Relaxed crystal structures

MnCrO4 (P21/c), relaxed in HSE06:
{"group": "P2_1/c", "cell": {"a": 5.773, "b": 4.365, "c": 5.261, "beta": 123.65}, "sites": [["Cr", "2a", 0, 0, 0], ["Mn", "2b", 0.5, 0, 0], ["O", "4e", 0.1545, 0.3007, 0.3004], ["O", "4e", 0.6525, 0.3011, 0.3094]]}
